Relaxed structures from a DFT study of the gas-phase abstraction Ta((CH3)3CN)(N(CH3)2)3 + H → Ta((CH3)3CN)(CH3NCH2)(N(CH3)2)2 + H2

They can include metastable forms and fragments. Learned potentials proposed many of the starting structures.

A free molecule (10 C, 26 H, 4 N and 1 Ta atoms, doublet), relaxed in ωB97X-D3(BJ):
41
pbc="F F F"
Ta -0.172 -0.18 -0.59
C -1.178 -2.514 -1.907
H -0.364 -2.385 -2.625
H -1.997 -3.203 -2.136
N -1.018 -2.037 -0.621
C -1.779 -2.693 0.429
H -2.862 -2.686 0.204
H -1.622 -2.174 1.384
H -1.462 -3.745 0.545
C 2.369 0.339 2.442
H 2.744 0.513 3.464
H 2.793 1.11 1.78
H 2.728 -0.645 2.103
C 0.834 0.388 2.403
C 0.345 1.767 2.871
H 0.743 2.557 2.214
H -0.754 1.813 2.842
H 0.675 1.974 3.903
C 0.254 -0.706 3.311
H 0.587 -0.576 4.354
H -0.847 -0.673 3.292
H 0.575 -1.7 2.963
N 0.387 0.163 1.052
C 1.176 0.004 -3.246
H 1.583 0.959 -3.633
H 0.098 -0.008 -3.48
H 1.645 -0.819 -3.818
N 1.405 -0.137 -1.819
C 2.814 -0.098 -1.481
H 2.948 -0.197 -0.396
H 3.367 -0.92 -1.975
H 3.281 0.854 -1.802
C -2.33 0.974 -2.25
H -2.151 1.745 -3.025
H -2.107 -0.013 -2.692
H -3.411 0.978 -2.013
N -1.528 1.204 -1.059
C -1.872 2.439 -0.384
H -2.933 2.443 -0.068
H -1.245 2.569 0.508
H -1.72 3.315 -1.044

The reactants' complex (10 C, 28 H, 4 N and 1 Ta atoms, doublet), relaxed in ωB97X-D3(BJ):
43
pbc="F F F"
Ta 0.181 -0.191 0.722
C 1.701 2.378 -2.107
H 2.473 1.602 -2.229
H 1.67 2.983 -3.029
H 2.001 3.026 -1.27
C 0.334 1.739 -1.817
C -0.064 0.8 -2.968
H -1.041 0.338 -2.758
H 0.678 -0.006 -3.079
H -0.131 1.343 -3.926
C -0.728 2.838 -1.654
H -0.452 3.516 -0.832
H -0.83 3.434 -2.576
H -1.705 2.388 -1.416
N 0.413 0.981 -0.595
C 1.268 -3.201 0.421
H 0.373 -3.303 1.05
H 2.168 -3.411 1.025
H 1.228 -3.951 -0.39
N 1.327 -1.872 -0.144
C 2.441 -1.686 -1.047
H 3.39 -2.004 -0.583
H 2.282 -2.307 -1.948
H 2.512 -0.632 -1.34
C -2.663 -1.237 1.348
H -3.481 -0.739 0.789
H -2.461 -0.635 2.244
H -3.048 -2.223 1.678
N -1.466 -1.388 0.537
C -1.757 -2.167 -0.652
H -2.11 -3.186 -0.393
H -0.865 -2.265 -1.288
H -2.549 -1.696 -1.267
C -0.361 2.315 2.514
H -1.317 2.584 3.005
H 0.459 2.713 3.143
H -0.32 2.811 1.536
N -0.249 0.881 2.344
C -0.28 0.168 3.61
H -1.236 0.331 4.145
H 0.543 0.484 4.278
H -0.173 -0.919 3.45
H 1.845 -0.634 1.47
